Relaxed surfaces of AlBaCu2 (R-3m)

Miller indices refer to the conventional cell with roughly a = 4.2 Å, c = 16.4 Å. A slab's termination, or an adsorbate's site, needn't be the most stable one. Unless it was free, the lattice is the bulk crystal's, which may come from another functional.

A (0001) slab with Ba beyond the crystal's formula (Al2Ba3Cu4), relaxed in r2SCAN:
9
Lattice="4.3045 0 0 -2.1522 3.7278 0 0 0 27.2447" pbc="T T F"
Ba 0 0 8.079
Cu 0 2.485 10.445
Al 2.152 1.243 10.745
Cu 0 0 11.109
Ba 0 2.485 13.622
Cu 2.152 1.243 16.135
Al 0 0 16.5
Cu 0 2.485 16.8
Ba 2.152 1.243 19.165

A (0001) slab with Ba6Cu4 beyond the crystal's formula (Al2Ba8Cu8), relaxed in r2SCAN:
18
Lattice="4.3045 0 0 0 7.4556 0 0 0 32.967" pbc="T T F"
Ba 0 1.693 8.987
Ba 2.152 5.376 9.962
Cu 2.152 0.976 11.215
Cu 0 7.292 11.444
Ba 0 2.514 13.467
Ba 2.152 6.325 13.828
Cu 0 4.977 16.102
Cu 2.152 1.239 16.278
Al 2.152 3.717 16.423
Al 0 0.011 16.544
Cu 0 2.489 16.689
Cu 2.152 6.206 16.865
Ba 0 4.858 19.139
Ba 2.152 1.214 19.501
Cu 2.152 3.891 21.523
Cu 0 2.751 21.752
Ba 0 5.807 23.005
Ba 2.152 2.035 23.98

A (0001) slab with Ba6Cu6 beyond the crystal's formula (Al2Ba8Cu10), relaxed in r2SCAN:
20
Lattice="4.3045 0 0 0 7.4556 0 0 0 32.967" pbc="T T F"
Ba 0 6.181 8.207
Ba 2.152 2.452 10.099
Cu 2.152 6.184 10.521
Cu 0 4.988 11.122
Cu 0 7.39 11.124
Ba 2.152 6.216 13.625
Ba 0 2.49 13.789
Cu 2.152 1.243 16.118
Cu 0 4.975 16.199
Al 2.152 3.736 16.439
Al 0 7.447 16.528
Cu 0 2.485 16.849
Cu 2.152 6.209 16.768
Ba 2.152 1.238 19.178
Ba 0 4.967 19.342
Cu 2.152 3.794 21.843
Cu 2.152 6.196 21.845
Cu 0 4.999 22.446
Ba 0 1.276 22.868
Ba 2.152 5.003 24.76
